Relaxed structures: R-3m TlBiS2(01-12) on F-43m GaAs(100)

2 cells of TlBiS2(01-12) on 4 of GaAs(100), with [01-1-1] along [01-1]; the film is strained by +3.5% and −2.6% in the plane and −0.3% along its normal. The learned potential PET-MAD placed the film on the substrate, for up to three pairs of terminations. DFT then relaxed up to 6 Å on each side of the interface, with the rest of the substrate held and the rest of the film rigid, and the same atoms of each slab alone.

The interface (32 As, 14 Bi, 32 Ga, 28 S and 14 Tl atoms), relaxed in r2SCAN+rVV10:
120
Lattice="0 7.9899 0 -7.9899 0 0 0 0 60.48" pbc="T T F"
As -3.993 1.977 6.987
As -7.988 5.972 6.987
Ga -5.493 1.994 8.772
Ga -2.501 1.994 8.778
Ga -6.496 5.989 8.778
Ga -1.498 5.989 8.772
As -5.992 3.991 10.1
As -1.999 3.994 10.098
As -5.993 7.989 10.098
As -1.997 7.986 10.1
Ga 0 0.022 11.531
Ga -3.995 4.017 11.531
Ga -0.001 3.974 11.53
Ga -3.996 7.969 11.53
As -3.995 1.998 12.946
As 0 1.998 12.946
As -3.995 5.992 12.946
As 0 5.992 12.946
Ga -5.992 1.998 14.359
Ga -1.998 1.998 14.359
Ga -5.992 5.992 14.359
Ga -1.998 5.992 14.359
As -5.992 0 15.771
As -1.998 0 15.771
As -5.992 3.995 15.771
As -1.998 3.995 15.771
Ga -3.995 0 17.183
Ga 0 0 17.183
Ga -3.995 3.995 17.183
Ga 0 3.995 17.183
As -3.995 1.998 18.596
As 0 1.998 18.596
As -3.995 5.992 18.596
As 0 5.992 18.596
Ga -5.992 1.998 20.008
Ga -1.998 1.998 20.008
Ga -5.992 5.992 20.008
Ga -1.998 5.992 20.008
As -5.992 0 21.421
As -1.998 0 21.421
As -5.992 3.995 21.421
As -1.998 3.995 21.421
Ga -3.995 0 22.833
Ga 0 0 22.833
Ga -3.995 3.995 22.833
Ga 0 3.995 22.833
As -3.999 5.997 24.238
As -0.004 5.995 24.233
As -3.997 1.992 24.262
As -0.003 1.99 24.255
Ga -6.001 5.99 25.642
Ga -1.997 5.992 25.642
Ga -5.999 1.984 25.682
Ga -1.997 1.979 25.685
As -1.983 4.01 27.049
As -6.018 4.01 27.053
As -6.029 7.955 27.093
As -1.975 7.952 27.101
Ga -4.008 0.031 28.45
Ga -3.999 4.02 28.41
Ga -0.009 3.975 28.5
Ga -0.003 0.105 28.571
S -4.004 2.024 29.618
S -0.009 5.993 29.819
As -0.011 2.068 30.033
As -3.962 5.933 30.01
Bi -5.987 4.731 31.578
Tl -2.194 0.933 31.679
Tl -5.826 1.015 31.715
Bi -1.997 4.622 31.679
S -4.016 3.356 32.981
S -0.055 3.007 33.428
S -6.083 6.422 33.535
S -1.973 6.405 33.558
Tl -6.059 1.296 35.141
Tl -2.032 1.342 35.111
Bi -0.03 5.102 35.096
Bi -4.03 5.26 35.157
S -6.032 4.049 36.751
S -2.037 4.049 36.751
S -4.018 7.459 36.854
S -0.023 7.459 36.854
Tl -4.029 2.322 38.491
Tl -0.034 2.322 38.491
Bi -6.028 6.318 38.491
Bi -2.033 6.318 38.491
S -4.034 5.175 40.122
S -0.039 5.175 40.122
S -6.016 0.595 40.225
S -2.021 0.595 40.225
Tl -6.027 3.449 41.862
Tl -2.032 3.449 41.862
Bi -4.03 7.445 41.862
Bi -0.035 7.445 41.862
S -6.032 6.301 43.493
S -2.037 6.301 43.493
S -4.018 1.722 43.596
S -0.023 1.722 43.596
Bi -6.028 0.581 45.233
Bi -2.033 0.581 45.233
Tl -4.029 4.575 45.233
Tl -0.034 4.575 45.233
S -4.034 7.428 46.864
S -0.039 7.428 46.864
S -6.016 2.848 46.967
S -2.021 2.848 46.967
Bi -4.024 1.809 48.6
Bi -0.029 1.809 48.6
Tl -6.023 5.656 48.68
Tl -2.027 5.656 48.68
S -4.021 3.918 50.236
S -0.026 3.918 50.236
S -6.016 0.62 50.377
S -2.021 0.62 50.377
Bi -6.017 2.667 52.041
Bi -2.022 2.667 52.041
Tl -4.024 7.079 52.208
Tl -0.029 7.079 52.208
S -4.02 1.635 53.494
S -0.025 1.635 53.494

The strained slab of R-3m TlBiS2(01-12) alone (14 Bi, 28 S and 14 Tl atoms), relaxed in r2SCAN+rVV10:
56
Lattice="0 7.9899 0 -7.9899 0 0 0 0 38.4" pbc="T T F"
S -4.04 5.318 7.589
S -0.045 5.318 7.589
Tl -4.044 7.778 8.928
Tl -0.049 7.778 8.929
Bi -6.039 4.239 9.013
Bi -2.044 4.239 9.013
S -6.04 6.287 10.69
S -2.045 6.287 10.69
S -4.038 3 10.817
S -0.043 2.999 10.817
Tl -6.033 1.223 12.366
Tl -2.038 1.223 12.366
Bi -4.042 5.09 12.471
Bi -0.047 5.09 12.471
S -6.042 4.05 14.092
S -2.047 4.05 14.092
S -4.028 7.46 14.194
S -0.033 7.46 14.194
Tl -4.039 2.324 15.832
Tl -0.044 2.324 15.832
Bi -6.038 6.32 15.832
Bi -2.043 6.32 15.832
S -4.044 5.176 17.463
S -0.049 5.176 17.463
S -6.026 0.597 17.566
S -2.031 0.597 17.566
Tl -6.037 3.45 19.203
Tl -2.042 3.45 19.203
Bi -4.04 7.446 19.203
Bi -0.045 7.446 19.203
S -6.042 6.303 20.834
S -2.047 6.303 20.834
S -4.028 1.723 20.937
S -0.033 1.723 20.937
Bi -6.038 0.582 22.573
Bi -2.043 0.582 22.573
Tl -4.039 4.576 22.574
Tl -0.044 4.576 22.574
S -4.044 7.429 24.205
S -0.049 7.429 24.205
S -6.026 2.849 24.308
S -2.031 2.849 24.308
Bi -4.034 1.811 25.941
Bi -0.039 1.811 25.941
Tl -6.032 5.657 26.021
Tl -2.037 5.657 26.021
S -4.031 3.92 27.577
S -0.036 3.92 27.577
S -6.026 0.621 27.718
S -2.031 0.621 27.718
Bi -6.027 2.668 29.382
Bi -2.032 2.668 29.382
Tl -4.034 7.08 29.549
Tl -0.039 7.08 29.549
S -4.03 1.636 30.835
S -0.035 1.636 30.835

The interface (32 As, 14 Bi, 32 Ga, 28 S and 14 Tl atoms), relaxed in r2SCAN+rVV10:
120
Lattice="0 7.9899 0 -7.9899 0 0 0 0 60.48" pbc="T T F"
Ga 0.001 -0.001 7.492
Ga -3.994 3.994 7.492
As -3.998 1.708 7.587
As -0.006 2.286 7.587
As -0.003 5.703 7.587
As -4.001 6.281 7.587
Ga -5.996 1.995 9.095
Ga -2.002 1.996 9.094
Ga -5.997 5.991 9.094
Ga -2.001 5.99 9.095
As -5.991 3.991 10.541
As -2 3.992 10.542
As -5.995 7.987 10.542
As -1.996 7.986 10.541
Ga -3.995 0 11.95
Ga 0 0 11.95
Ga -3.995 3.995 11.95
Ga 0 3.995 11.95
As -3.995 1.998 13.362
As 0 1.998 13.362
As -3.995 5.992 13.362
As 0 5.992 13.362
Ga -5.992 1.998 14.774
Ga -1.998 1.998 14.774
Ga -5.992 5.992 14.774
Ga -1.998 5.992 14.774
As -5.992 0 16.187
As -1.998 0 16.187
As -5.992 3.995 16.187
As -1.998 3.995 16.187
Ga -3.995 0 17.599
Ga 0 0 17.599
Ga -3.995 3.995 17.599
Ga 0 3.995 17.599
As -3.995 1.998 19.012
As 0 1.998 19.012
As -3.995 5.992 19.012
As 0 5.992 19.012
Ga -5.992 1.998 20.424
Ga -1.998 1.998 20.424
Ga -5.992 5.992 20.424
Ga -1.998 5.992 20.424
As -5.992 0 21.837
As -1.998 0 21.837
As -5.992 3.995 21.837
As -1.998 3.995 21.837
Ga -3.995 0.004 23.246
Ga -3.995 4.004 23.276
Ga 0 3.985 23.257
Ga 0 7.988 23.256
As -0.001 5.986 24.642
As -3.996 1.981 24.694
As -0.001 1.991 24.7
As -3.995 6.021 24.663
Ga -6.007 6.031 26.066
Ga -1.985 6.031 26.066
Ga -5.992 1.947 26.151
Ga -2 1.948 26.151
As -5.769 4.054 27.506
As -2.224 4.054 27.506
As -6.281 7.914 27.639
As -1.711 7.915 27.639
Ga -3.996 0.321 28.086
Ga -0.002 3.692 28.17
S -3.994 1.934 29.818
Tl -3.998 4.863 29.801
S -7.989 2.19 29.914
Bi -5.997 0.751 31.19
Bi -1.991 0.752 31.188
Tl -0.002 4.615 31.46
S -5.971 2.829 32.838
S -2.023 2.829 32.837
S -3.993 7.567 32.803
S -7.987 7.567 32.932
Tl -5.953 5.772 34.507
Tl -2.026 5.773 34.508
Bi -3.995 1.711 34.572
Bi -0.001 1.723 34.559
S -5.996 0.606 36.182
S -2.001 0.606 36.182
S -7.977 4.016 36.285
S -3.983 4.016 36.285
Bi -5.992 2.875 37.922
Bi -1.997 2.875 37.922
Tl -7.989 6.869 37.922
Tl -3.994 6.869 37.922
S -3.999 1.732 39.553
S -0.004 1.732 39.553
S -5.98 5.142 39.656
S -1.985 5.142 39.656
Tl -5.991 0.006 41.293
Tl -1.996 0.006 41.293
Bi -3.995 4.001 41.293
Bi 0 4.001 41.293
S -5.996 2.858 42.924
S -2.001 2.858 42.924
S -7.977 6.268 43.027
S -3.983 6.268 43.027
Tl -7.989 1.132 44.664
Tl -3.994 1.132 44.664
Bi -5.992 5.128 44.664
Bi -1.997 5.128 44.664
S -3.999 3.984 46.295
S -0.004 3.984 46.295
S -5.98 7.395 46.398
S -1.985 7.395 46.398
Bi -7.983 6.356 48.032
Bi -3.988 6.356 48.032
Tl -5.987 2.213 48.111
Tl -1.992 2.213 48.111
S -7.981 0.475 49.667
S -3.986 0.475 49.667
S -5.98 5.166 49.808
S -1.985 5.166 49.808
Bi -5.982 7.214 51.473
Bi -1.987 7.214 51.473
Tl -7.983 3.636 51.639
Tl -3.989 3.636 51.639
S -7.98 6.182 52.925
S -3.985 6.182 52.925
